Relaxed surfaces of Mn2V3O8 (C2/m)

Miller indices refer to the conventional cell with roughly a = 10.6 Å, b = 6.1 Å, c = 4.9 Å, beta = 109.9°. A slab's termination, or an adsorbate's site, needn't be the most stable one. Unless it was free, the lattice is the bulk crystal's, which may come from another functional.

A (100) slab with H added as an adsorbate (1 H, 16 Mn, 64 O and 24 V atoms, net moment 1 μB), relaxed in r2SCAN+U with the first 32 atoms held:
105
Lattice="9.6633 0 0 -0.0081 11.9503 0 0 0 23.9255" pbc="T T F"
Mn 2.863 0.011 6.591
Mn 7.695 0.002 6.59
Mn 2.859 5.986 6.587
Mn 7.689 5.979 6.588
O 2.017 1.662 7.144
O 4.729 5.976 7.098
O 9.559 5.976 7.098
O 4.725 11.947 7.1
O 9.557 11.948 7.098
O 6.853 1.655 7.15
O 4.455 2.978 7.248
O 9.287 2.99 7.247
O 2.019 4.334 7.161
O 6.846 4.327 7.155
O 2.018 7.636 7.155
O 6.853 7.631 7.158
O 2.019 10.307 7.17
O 6.847 10.301 7.165
O 4.454 8.954 7.256
O 9.287 8.962 7.256
V 0.537 1.403 8.227
V 5.361 1.404 8.231
V 2.962 2.995 8.195
V 7.794 2.981 8.192
V 0.534 4.571 8.235
V 5.374 4.569 8.234
V 0.537 7.379 8.233
V 5.362 7.379 8.234
V 2.963 8.969 8.206
V 7.795 8.957 8.204
V 0.536 10.545 8.241
V 5.373 10.544 8.24
O 1.381 2.987 9.244
O 6.211 2.99 9.242
O 6.21 8.964 9.248
O 1.284 0.008 9.264
O 6.12 0.004 9.26
O 3.883 1.612 9.327
O 8.717 1.611 9.321
O 3.879 4.357 9.334
O 8.714 4.356 9.33
O 1.276 5.979 9.271
O 6.108 5.976 9.261
O 3.88 7.582 9.324
O 8.715 7.585 9.327
O 1.386 8.963 9.275
O 3.883 10.336 9.346
O 8.715 10.33 9.343
Mn 2.99 5.975 10.439
Mn 2.983 0.014 10.474
Mn 7.837 0.015 10.456
Mn 7.824 5.976 10.451
Mn 4.784 9.027 10.942
Mn 4.738 3.009 10.954
Mn 9.606 2.995 10.963
Mn 9.584 8.97 10.974
O 3.879 7.442 12.037
O 6.355 0.02 12.146
O 3.868 1.394 12.071
O 8.685 1.41 12.067
O 8.719 4.599 12.07
O 3.848 4.671 12.065
O 8.71 7.348 12.079
O 6.486 8.987 12.125
O 3.797 10.579 12.095
O 8.712 10.622 12.091
O 1.539 0.038 12.184
O 1.664 3.023 12.151
O 6.441 3.03 12.152
O 6.41 5.985 12.155
O 1.551 6.055 12.219
O 1.416 8.946 12.443
V 4.788 0.022 13.202
V 9.625 0.072 13.232
V 2.394 1.629 13.181
V 7.206 1.624 13.169
V 2.415 4.431 13.213
V 7.132 4.445 13.203
V 9.581 5.894 13.151
V 4.806 6.009 13.219
V 2.526 7.528 13.172
V 7.209 7.579 13.17
V 7.206 10.4 13.162
V 2.366 10.409 13.269
O 3.309 0.047 14.176
O 8.114 0.05 14.151
O 5.718 1.346 14.25
O 3.225 6.005 14.209
O 8.129 6.001 14.157
O 5.724 10.627 14.233
O 0.905 1.403 14.258
O 3.054 3.022 14.322
O 7.826 3.001 14.31
O 0.878 4.627 14.262
O 5.737 4.648 14.327
O 5.753 7.343 14.271
O 7.854 8.999 14.281
O 0.928 10.764 14.348
O 3.041 8.971 14.36
O 0.889 7.198 14.484
Mn 0.114 9.017 14.477
Mn 0.009 3.002 14.857
Mn 4.91 2.983 14.885
Mn 4.914 8.985 14.875
H 1.212 6.611 15.175

A (100) slab with H added as an adsorbate (1 H, 16 Mn, 64 O and 24 V atoms, net moment 1 μB), relaxed in r2SCAN+U with the first 32 atoms held:
105
Lattice="9.6633 0 0 -0.0081 11.9503 0 0 0 23.9255" pbc="T T F"
Mn 2.863 0.011 6.591
Mn 7.695 0.002 6.59
Mn 2.859 5.986 6.587
Mn 7.689 5.979 6.588
O 2.017 1.662 7.144
O 4.729 5.976 7.098
O 9.559 5.976 7.098
O 4.725 11.947 7.1
O 9.557 11.948 7.098
O 6.853 1.655 7.15
O 4.455 2.978 7.248
O 9.287 2.99 7.247
O 2.019 4.334 7.161
O 6.846 4.327 7.155
O 2.018 7.636 7.155
O 6.853 7.631 7.158
O 2.019 10.307 7.17
O 6.847 10.301 7.165
O 4.454 8.954 7.256
O 9.287 8.962 7.256
V 0.537 1.403 8.227
V 5.361 1.404 8.231
V 2.962 2.995 8.195
V 7.794 2.981 8.192
V 0.534 4.571 8.235
V 5.374 4.569 8.234
V 0.537 7.379 8.233
V 5.362 7.379 8.234
V 2.963 8.969 8.206
V 7.795 8.957 8.204
V 0.536 10.545 8.241
V 5.373 10.544 8.24
O 1.378 2.985 9.24
O 6.214 2.988 9.246
O 1.379 8.962 9.249
O 1.282 0.009 9.262
O 6.119 0.006 9.259
O 3.885 1.613 9.334
O 8.716 1.611 9.326
O 3.881 4.358 9.331
O 8.712 4.357 9.336
O 1.278 5.98 9.264
O 6.112 5.976 9.261
O 3.885 7.588 9.333
O 8.713 7.585 9.33
O 6.212 8.965 9.251
O 8.714 10.328 9.343
O 3.885 10.331 9.361
Mn 7.845 11.945 10.434
Mn 2.991 0.01 10.462
Mn 2.99 5.992 10.467
Mn 7.816 5.979 10.461
Mn 9.575 3.004 10.94
Mn 4.742 2.997 10.96
Mn 9.574 8.937 10.956
Mn 4.759 8.977 10.976
O 1.554 0.066 12.144
O 3.864 1.373 12.107
O 8.696 1.407 12.071
O 1.626 3.032 12.124
O 3.856 4.634 12.072
O 8.671 4.588 12.087
O 8.682 7.33 12.064
O 3.843 7.386 12.086
O 8.752 10.578 12.094
O 6.455 11.913 12.12
O 6.407 2.983 12.202
O 1.521 5.988 12.17
O 6.354 5.979 12.161
O 1.592 8.972 12.161
O 6.487 8.97 12.153
O 3.92 10.644 12.158
V 2.36 1.666 13.139
V 4.88 11.894 13.115
V 7.274 1.552 13.16
V 2.377 4.44 13.192
V 7.179 4.399 13.18
V 4.78 6.015 13.206
V 9.605 5.973 13.206
V 2.364 7.594 13.215
V 7.222 7.568 13.192
V 2.235 10.401 13.202
V 7.279 10.365 13.18
V 0.007 11.934 13.246
O 3.205 0.029 14.237
O 8.099 0.034 14.159
O 5.651 1.251 14.195
O 0.882 4.627 14.248
O 3.28 5.994 14.16
O 8.114 5.983 14.161
O 5.755 10.605 14.236
O 0.918 1.371 14.271
O 3.033 3.024 14.302
O 7.789 2.969 14.34
O 5.723 4.688 14.269
O 0.868 7.291 14.269
O 5.726 7.329 14.253
O 7.884 8.947 14.319
O 2.973 8.949 14.363
O 0.831 10.619 14.405
Mn 4.934 2.979 14.693
Mn 0.004 2.992 14.82
Mn 4.852 8.977 14.772
Mn 0.067 8.923 14.94
H 3.121 0.018 15.193

A (100) slab with H added as an adsorbate (1 H, 16 Mn, 64 O and 24 V atoms, net moment 1 μB), relaxed in r2SCAN+U with the first 32 atoms held:
105
Lattice="9.6633 0 0 -0.0081 11.9503 0 0 0 23.9255" pbc="T T F"
Mn 2.863 0.011 6.591
Mn 7.695 0.002 6.59
Mn 2.859 5.986 6.587
Mn 7.689 5.979 6.588
O 2.017 1.662 7.144
O 4.729 5.976 7.098
O 9.559 5.976 7.098
O 4.725 11.947 7.1
O 9.557 11.948 7.098
O 6.853 1.655 7.15
O 4.455 2.978 7.248
O 9.287 2.99 7.247
O 2.019 4.334 7.161
O 6.846 4.327 7.155
O 2.018 7.636 7.155
O 6.853 7.631 7.158
O 2.019 10.307 7.17
O 6.847 10.301 7.165
O 4.454 8.954 7.256
O 9.287 8.962 7.256
V 0.537 1.403 8.227
V 5.361 1.404 8.231
V 2.962 2.995 8.195
V 7.794 2.981 8.192
V 0.534 4.571 8.235
V 5.374 4.569 8.234
V 0.537 7.379 8.233
V 5.362 7.379 8.234
V 2.963 8.969 8.206
V 7.795 8.957 8.204
V 0.536 10.545 8.241
V 5.373 10.544 8.24
O 1.382 2.989 9.246
O 6.213 2.991 9.242
O 1.377 8.96 9.247
O 6.21 8.959 9.249
O 1.284 0.012 9.259
O 6.119 0.007 9.261
O 3.878 1.611 9.317
O 8.718 1.611 9.335
O 8.717 4.356 9.344
O 1.279 5.98 9.265
O 6.112 5.976 9.264
O 3.883 7.586 9.335
O 8.714 7.585 9.341
O 3.881 10.334 9.329
O 8.711 10.329 9.337
O 3.883 4.357 9.351
Mn 2.994 5.977 10.437
Mn 3.002 0.008 10.457
Mn 7.824 5.971 10.458
Mn 7.825 11.932 10.462
Mn 4.727 2.924 10.962
Mn 9.596 2.956 10.953
Mn 4.751 8.917 10.957
Mn 9.544 8.94 10.964
O 3.831 10.512 12.048
O 3.896 1.315 12.052
O 8.695 1.374 12.119
O 8.686 4.533 12.136
O 3.823 7.276 12.054
O 8.697 7.275 12.101
O 1.592 8.893 12.138
O 6.481 8.895 12.12
O 8.682 10.556 12.078
O 1.5 11.877 12.141
O 6.366 11.903 12.147
O 1.596 2.946 12.201
O 6.424 2.942 12.172
O 3.886 4.491 12.189
O 1.517 5.874 12.175
O 6.347 5.935 12.177
V 2.319 4.398 13.123
V 7.166 4.356 13.14
V 2.343 10.305 13.147
V 2.303 1.447 13.212
V 7.193 1.493 13.18
V 2.362 7.514 13.173
V 7.184 7.546 13.171
V 7.212 10.351 13.186
V 4.736 11.901 13.153
V 9.647 0.004 13.253
V 4.764 5.94 13.263
V 9.569 5.939 13.284
O 3.251 11.873 14.137
O 5.694 1.205 14.25
O 8.106 5.916 14.206
O 3.261 5.982 14.174
O 5.689 10.531 14.195
O 8.072 11.891 14.157
O 0.93 4.573 14.33
O 5.726 4.673 14.298
O 0.873 7.263 14.264
O 5.711 7.294 14.267
O 2.992 8.907 14.295
O 7.842 8.922 14.313
O 0.892 10.577 14.259
O 0.82 1.332 14.394
O 7.672 2.942 14.371
O 3.084 2.955 14.487
Mn 5.096 2.934 14.791
Mn 9.556 2.979 14.751
Mn 0.045 8.93 14.821
Mn 4.851 8.928 14.852
H 2.536 2.993 15.278

A (100) slab with H added as an adsorbate (1 H, 16 Mn, 64 O and 24 V atoms, net moment 1 μB), relaxed in r2SCAN+U with the first 32 atoms held:
105
Lattice="9.6633 0 0 -0.0081 11.9503 0 0 0 23.9255" pbc="T T F"
Mn 2.863 0.011 6.591
Mn 7.695 0.002 6.59
Mn 2.859 5.986 6.587
Mn 7.689 5.979 6.588
O 2.017 1.662 7.144
O 4.729 5.976 7.098
O 9.559 5.976 7.098
O 4.725 11.947 7.1
O 9.557 11.948 7.098
O 6.853 1.655 7.15
O 4.455 2.978 7.248
O 9.287 2.99 7.247
O 2.019 4.334 7.161
O 6.846 4.327 7.155
O 2.018 7.636 7.155
O 6.853 7.631 7.158
O 2.019 10.307 7.17
O 6.847 10.301 7.165
O 4.454 8.954 7.256
O 9.287 8.962 7.256
V 0.537 1.403 8.227
V 5.361 1.404 8.231
V 2.962 2.995 8.195
V 7.794 2.981 8.192
V 0.534 4.571 8.235
V 5.374 4.569 8.234
V 0.537 7.379 8.233
V 5.362 7.379 8.234
V 2.963 8.969 8.206
V 7.795 8.957 8.204
V 0.536 10.545 8.241
V 5.373 10.544 8.24
O 1.381 2.984 9.245
O 6.212 2.989 9.24
O 1.378 8.964 9.248
O 6.21 8.967 9.248
O 1.285 0.009 9.264
O 6.115 0.006 9.265
O 3.887 1.616 9.347
O 8.719 1.611 9.336
O 3.875 4.361 9.315
O 8.716 4.356 9.347
O 1.277 5.979 9.26
O 6.116 5.975 9.259
O 3.884 7.587 9.327
O 8.714 7.59 9.331
O 3.88 10.335 9.338
O 8.712 10.333 9.348
Mn 2.999 0.007 10.439
Mn 7.828 0.013 10.46
Mn 2.993 5.979 10.456
Mn 7.831 6 10.458
Mn 9.593 3.007 10.955
Mn 4.724 3.054 10.97
Mn 4.749 9.001 10.956
Mn 9.542 8.98 10.963
O 3.892 4.673 12.038
O 8.686 1.45 12.137
O 8.7 4.597 12.132
O 6.368 6.02 12.143
O 1.499 6.054 12.147
O 3.825 7.423 12.055
O 8.678 7.372 12.076
O 1.581 9.023 12.146
O 6.469 9.018 12.127
O 3.817 10.651 12.053
O 8.688 10.662 12.096
O 6.346 0.048 12.175
O 1.516 0.102 12.177
O 3.88 1.48 12.175
O 1.6 3.019 12.2
O 6.434 3.026 12.152
V 2.331 1.578 13.131
V 7.165 1.627 13.146
V 2.301 4.522 13.203
V 7.177 4.483 13.162
V 4.737 6.027 13.151
V 2.346 7.621 13.156
V 7.222 7.58 13.183
V 2.349 10.416 13.171
V 7.178 10.387 13.166
V 4.765 0.034 13.257
V 9.571 0.049 13.29
V 9.642 5.969 13.264
O 3.258 6.056 14.136
O 3.263 0.009 14.171
O 8.102 0.066 14.206
O 5.68 4.744 14.227
O 8.077 6.037 14.159
O 5.692 7.375 14.206
O 5.71 1.306 14.3
O 0.918 1.395 14.331
O 0.891 7.335 14.279
O 2.985 9.025 14.3
O 7.844 9.005 14.306
O 5.706 10.624 14.251
O 0.868 10.659 14.256
O 7.653 3.035 14.378
O 0.827 4.632 14.394
O 3.093 3.023 14.489
Mn 9.542 2.989 14.754
Mn 0.046 8.987 14.821
Mn 4.848 8.982 14.835
Mn 5.107 3.034 14.86
H 2.518 3.01 15.262

A (100) slab with H added as an adsorbate (1 H, 16 Mn, 64 O and 24 V atoms, net moment 1 μB), relaxed in r2SCAN+U with the first 32 atoms held:
105
Lattice="9.6633 0 0 -0.0081 11.9503 0 0 0 23.9255" pbc="T T F"
Mn 2.863 0.011 6.591
Mn 7.695 0.002 6.59
Mn 2.859 5.986 6.587
Mn 7.689 5.979 6.588
O 2.017 1.662 7.144
O 4.729 5.976 7.098
O 9.559 5.976 7.098
O 4.725 11.947 7.1
O 9.557 11.948 7.098
O 6.853 1.655 7.15
O 4.455 2.978 7.248
O 9.287 2.99 7.247
O 2.019 4.334 7.161
O 6.846 4.327 7.155
O 2.018 7.636 7.155
O 6.853 7.631 7.158
O 2.019 10.307 7.17
O 6.847 10.301 7.165
O 4.454 8.954 7.256
O 9.287 8.962 7.256
V 0.537 1.403 8.227
V 5.361 1.404 8.231
V 2.962 2.995 8.195
V 7.794 2.981 8.192
V 0.534 4.571 8.235
V 5.374 4.569 8.234
V 0.537 7.379 8.233
V 5.362 7.379 8.234
V 2.963 8.969 8.206
V 7.795 8.957 8.204
V 0.536 10.545 8.241
V 5.373 10.544 8.24
O 6.211 2.99 9.24
O 6.21 8.963 9.25
O 1.283 0.01 9.263
O 6.12 0.009 9.261
O 3.888 1.615 9.338
O 8.718 1.613 9.327
O 1.387 2.987 9.265
O 3.875 4.367 9.311
O 8.714 4.357 9.331
O 1.276 5.98 9.272
O 6.108 5.978 9.263
O 3.883 7.589 9.338
O 8.715 7.586 9.33
O 1.379 8.963 9.251
O 3.88 10.336 9.336
O 8.713 10.333 9.338
Mn 2.993 5.974 10.443
Mn 2.984 0.005 10.471
Mn 7.838 0.005 10.457
Mn 7.819 5.985 10.451
Mn 4.784 2.946 10.942
Mn 9.595 2.988 10.969
Mn 4.741 8.95 10.958
Mn 9.596 8.969 10.961
O 3.909 4.552 12.012
O 3.816 1.402 12.101
O 8.718 1.354 12.09
O 6.501 2.972 12.118
O 8.714 4.632 12.08
O 3.846 7.31 12.071
O 8.702 7.378 12.076
O 1.656 8.947 12.146
O 6.449 8.935 12.148
O 3.866 10.584 12.067
O 8.686 10.567 12.074
O 6.356 11.949 12.149
O 1.553 5.936 12.227
O 6.387 5.993 12.162
O 1.536 11.94 12.181
O 1.427 3.004 12.435
V 4.793 0.002 13.204
V 7.221 1.58 13.166
V 7.205 4.4 13.16
V 2.515 4.462 13.193
V 4.765 5.925 13.199
V 9.585 6.082 13.158
V 7.145 7.536 13.205
V 2.414 7.57 13.202
V 2.387 10.36 13.177
V 7.198 10.356 13.168
V 9.623 11.91 13.238
V 2.387 1.578 13.262
O 5.736 1.327 14.249
O 5.724 4.605 14.235
O 3.258 6.014 14.224
O 8.123 5.975 14.155
O 0.899 10.557 14.245
O 5.718 10.608 14.237
O 3.307 11.932 14.176
O 8.113 11.932 14.155
O 7.85 2.985 14.283
O 0.876 7.345 14.277
O 5.723 7.286 14.295
O 3.048 8.963 14.319
O 7.814 8.967 14.322
O 0.95 1.193 14.36
O 3.049 3.009 14.368
Mn 0.119 2.934 14.458
O 0.88 4.768 14.483
Mn 4.917 2.959 14.884
Mn 0.002 8.964 14.865
Mn 4.911 8.956 14.857
H 1.184 5.356 15.184

A (100) slab with H added as an adsorbate (1 H, 16 Mn, 64 O and 24 V atoms, net moment 1 μB), relaxed in r2SCAN+U with the first 32 atoms held:
105
Lattice="9.6633 0 0 -0.0081 11.9503 0 0 0 23.9255" pbc="T T F"
Mn 2.863 0.011 6.591
Mn 7.695 0.002 6.59
Mn 2.859 5.986 6.587
Mn 7.689 5.979 6.588
O 2.017 1.662 7.144
O 4.729 5.976 7.098
O 9.559 5.976 7.098
O 4.725 11.947 7.1
O 9.557 11.948 7.098
O 6.853 1.655 7.15
O 4.455 2.978 7.248
O 9.287 2.99 7.247
O 2.019 4.334 7.161
O 6.846 4.327 7.155
O 2.018 7.636 7.155
O 6.853 7.631 7.158
O 2.019 10.307 7.17
O 6.847 10.301 7.165
O 4.454 8.954 7.256
O 9.287 8.962 7.256
V 0.537 1.403 8.227
V 5.361 1.404 8.231
V 2.962 2.995 8.195
V 7.794 2.981 8.192
V 0.534 4.571 8.235
V 5.374 4.569 8.234
V 0.537 7.379 8.233
V 5.362 7.379 8.234
V 2.963 8.969 8.206
V 7.795 8.957 8.204
V 0.536 10.545 8.241
V 5.373 10.544 8.24
O 1.38 2.986 9.243
O 6.211 2.989 9.241
O 6.211 8.964 9.249
O 1.282 0.009 9.267
O 6.118 0.007 9.255
O 3.886 1.613 9.345
O 8.718 1.614 9.328
O 3.88 4.359 9.329
O 8.712 4.356 9.329
O 1.277 5.98 9.264
O 6.112 5.977 9.259
O 3.883 7.587 9.334
O 8.714 7.586 9.33
O 1.379 8.963 9.252
O 8.714 10.33 9.344
O 3.882 10.333 9.354
Mn 7.858 0.01 10.444
Mn 7.824 5.979 10.45
Mn 2.987 0.004 10.473
Mn 2.989 5.979 10.455
Mn 4.744 2.981 10.956
Mn 9.574 2.99 10.955
Mn 4.738 8.972 10.96
Mn 9.577 8.959 10.959
O 6.483 0.003 12.115
O 3.863 1.374 12.138
O 8.749 1.395 12.109
O 1.623 3.005 12.15
O 6.451 2.97 12.149
O 3.854 4.606 12.069
O 8.683 4.621 12.056
O 6.352 5.981 12.142
O 3.849 7.359 12.075
O 8.681 7.353 12.069
O 3.856 10.591 12.137
O 8.744 10.566 12.111
O 1.558 0.005 12.186
O 1.531 5.981 12.167
O 1.616 8.949 12.162
O 6.446 8.975 12.152
V 4.889 0.011 13.202
V 9.624 0.01 13.235
V 2.36 1.633 13.163
V 7.203 1.56 13.163
V 2.375 4.423 13.195
V 7.208 4.382 13.17
V 4.797 5.979 13.178
V 9.601 5.981 13.202
V 2.383 7.541 13.205
V 7.209 7.57 13.18
V 2.35 10.333 13.168
V 7.205 10.388 13.151
O 8.133 0.008 14.174
O 0.883 4.644 14.245
O 5.728 4.648 14.233
O 3.291 5.982 14.152
O 8.113 5.985 14.151
O 5.718 7.3 14.246
O 3.199 0.007 14.279
O 0.91 1.341 14.292
O 5.764 1.344 14.314
O 3.011 3.012 14.329
O 7.859 3.012 14.293
O 0.885 7.301 14.261
O 3.017 8.951 14.329
O 7.841 8.951 14.304
O 0.905 10.611 14.286
O 5.76 10.628 14.295
Mn 0.046 2.99 14.82
Mn 4.893 2.997 14.796
Mn 0.039 8.957 14.809
Mn 4.904 8.966 14.793
H 3.015 0.019 15.219

A (100) slab (16 Mn, 64 O and 24 V atoms), relaxed in r2SCAN+U with the first 32 atoms held:
104
Lattice="9.6633 0 0 -0.0081 11.9503 0 0 0 23.9255" pbc="T T F"
Mn 2.863 0.011 6.591
Mn 7.695 0.002 6.59
Mn 2.859 5.986 6.587
Mn 7.689 5.979 6.588
O 2.017 1.662 7.144
O 4.729 5.976 7.098
O 9.559 5.976 7.098
O 4.725 11.947 7.1
O 9.557 11.948 7.098
O 6.853 1.655 7.15
O 4.455 2.978 7.248
O 9.287 2.99 7.247
O 2.019 4.334 7.161
O 6.846 4.327 7.155
O 2.018 7.636 7.155
O 6.853 7.631 7.158
O 2.019 10.307 7.17
O 6.847 10.301 7.165
O 4.454 8.954 7.256
O 9.287 8.962 7.256
V 0.537 1.403 8.227
V 5.361 1.404 8.231
V 2.962 2.995 8.195
V 7.794 2.981 8.192
V 0.534 4.571 8.235
V 5.374 4.569 8.234
V 0.537 7.379 8.233
V 5.362 7.379 8.234
V 2.963 8.969 8.206
V 7.795 8.957 8.204
V 0.536 10.545 8.241
V 5.373 10.544 8.24
O 1.38 2.987 9.243
O 6.211 2.989 9.243
O 1.285 0.01 9.263
O 6.116 0.006 9.264
O 3.884 1.614 9.331
O 8.716 1.611 9.326
O 3.881 4.359 9.332
O 8.713 4.355 9.334
O 1.279 5.98 9.264
O 6.112 5.976 9.262
O 3.884 7.588 9.337
O 8.715 7.587 9.334
O 1.379 8.963 9.251
O 6.211 8.964 9.251
O 3.881 10.334 9.341
O 8.713 10.332 9.342
Mn 2.996 0.008 10.458
Mn 7.828 0.008 10.458
Mn 2.992 5.981 10.458
Mn 7.824 5.98 10.457
Mn 4.748 2.993 10.956
Mn 9.579 2.99 10.955
Mn 4.745 8.967 10.96
Mn 9.576 8.966 10.961
O 3.859 1.385 12.082
O 8.689 1.386 12.082
O 1.629 2.992 12.149
O 3.857 4.618 12.075
O 8.688 4.616 12.076
O 3.854 7.363 12.087
O 8.686 7.36 12.084
O 3.852 10.59 12.081
O 8.685 10.59 12.081
O 1.53 0.01 12.169
O 6.363 0.009 12.169
O 6.459 2.992 12.152
O 1.527 5.985 12.169
O 6.359 5.986 12.168
O 1.623 8.968 12.157
O 6.456 8.968 12.154
V 4.779 0.009 13.218
V 9.612 0.011 13.218
V 2.377 1.595 13.181
V 7.208 1.594 13.184
V 2.369 4.404 13.175
V 7.2 4.402 13.178
V 4.778 5.986 13.216
V 9.608 5.984 13.216
V 2.374 7.568 13.187
V 7.205 7.569 13.183
V 2.363 10.378 13.18
V 7.196 10.379 13.18
O 3.287 0.016 14.164
O 8.118 0.017 14.164
O 0.889 4.641 14.25
O 3.284 5.989 14.163
O 8.115 5.987 14.163
O 0.892 1.34 14.264
O 5.723 1.339 14.264
O 3.012 3 14.313
O 7.842 3 14.317
O 5.721 4.643 14.252
O 0.887 7.313 14.266
O 5.719 7.314 14.264
O 3.006 8.974 14.321
O 7.839 8.973 14.318
O 0.885 10.621 14.255
O 5.717 10.619 14.254
Mn 0.049 2.99 14.828
Mn 4.882 2.99 14.826
Mn 0.047 8.966 14.826
Mn 4.878 8.966 14.827
